Relaxed crystal structures

PbBi4Te7 (P-3m1), relaxed in rev-vdW-DF2:
{"group": "P-3m1", "cell": {"a": 4.454, "c": 24.288}, "sites": [["Pb", "1a", 0, 0, 0], ["Bi", "2d", "1/3", "2/3", 0.1647], ["Bi", "2d", "1/3", "2/3", 0.4165], ["Te", "1b", 0, 0, 0.5], ["Te", "2c", 0, 0, 0.2351], ["Te", "2d", "1/3", "2/3", 0.6543], ["Te", "2d", "1/3", "2/3", 0.919]]}

BiSiTe3 (R-3), relaxed in rev-vdW-DF2:
{"group": "R-3", "cell": {"a": 7.336, "c": 21.46}, "sites": [["Bi", "6c", 0, 0, 0.3329], ["Si", "6c", 0, 0, 0.0542], ["Te", "18f", 0.3268, -0.002, 0.0937]]}

BiIrTe (P213), relaxed in rev-vdW-DF2:
{"group": "P2_13", "cell": {"a": 6.581}, "sites": [["Ir", "4a", -0.0071, -0.0071, -0.0071], ["Bi", "4a", 0.6319, 0.6319, 0.6319], ["Te", "4a", 0.3742, 0.3742, 0.3742]]}

BiRhTe (P213), relaxed in rev-vdW-DF2:
{"group": "P2_13", "cell": {"a": 6.571}, "sites": [["Rh", "4a", -0.0071, -0.0071, -0.0071], ["Bi", "4a", 0.6324, 0.6324, 0.6324], ["Te", "4a", 0.3729, 0.3729, 0.3729]]}

KBiTe2 (R-3m), relaxed in rev-vdW-DF2:
{"group": "R-3m", "cell": {"a": 4.55, "c": 24.596}, "sites": [["Bi", "3a", 0, 0, 0], ["K", "3b", 0, 0, 0.5], ["Te", "6c", 0, 0, 0.2611]]}

KBiTe2 (I41/amd), relaxed in rev-vdW-DF2:
{"group": "I4_1/amd", "origin": 1, "cell": {"a": 6.525, "c": 13.476}, "sites": [["Bi", "4a", 0, 0, 0], ["K", "4b", 0, 0, 0.5], ["Te", "8e", 0, 0, 0.2341]]}

TlBiTe2 (R-3m), relaxed in rev-vdW-DF2:
{"group": "R-3m", "cell": {"a": 4.55, "c": 23.54}, "sites": [["Bi", "3a", 0, 0, 0], ["Tl", "3b", 0, 0, 0.5], ["Te", "6c", 0, 0, 0.2578]]}

BiIrTe (Pca21), relaxed in rev-vdW-DF2:
{"group": "Pca2_1", "cell": {"a": 6.583, "b": 6.58, "c": 6.582}, "sites": [["Ir", "4a", 0.9927, 0.7595, 0.002], ["Bi", "4a", 0.6335, 0.38, 0.6328], ["Te", "4a", 0.3758, 0.123, 0.3745]]}

Bi2Mg2Te5 (P-3m1), relaxed in rev-vdW-DF2:
{"group": "P-3m1", "cell": {"a": 4.333, "c": 17.248}, "sites": [["Te", "1a", 0, 0, 0], ["Mg", "2d", "1/3", "2/3", 0.0983], ["Te", "2d", "1/3", "2/3", 0.8082], ["Bi", "2c", 0, 0, 0.3152], ["Te", "2d", "1/3", "2/3", 0.4172]]}

BiIrTe (R3), relaxed in rev-vdW-DF2:
{"group": "R3", "cell": {"a": 9.307, "c": 11.4}, "sites": [["Ir", "3a", 0, 0, 0.993], ["Ir", "9b", 0.1771, 0.8373, 0.3326], ["Bi", "3a", 0, 0, 0.3665], ["Te", "3a", 0, 0, 0.6238], ["Bi", "9b", 0.4105, 0.3243, 0.4543], ["Te", "9b", 0.5823, 0.6675, 0.5404]]}
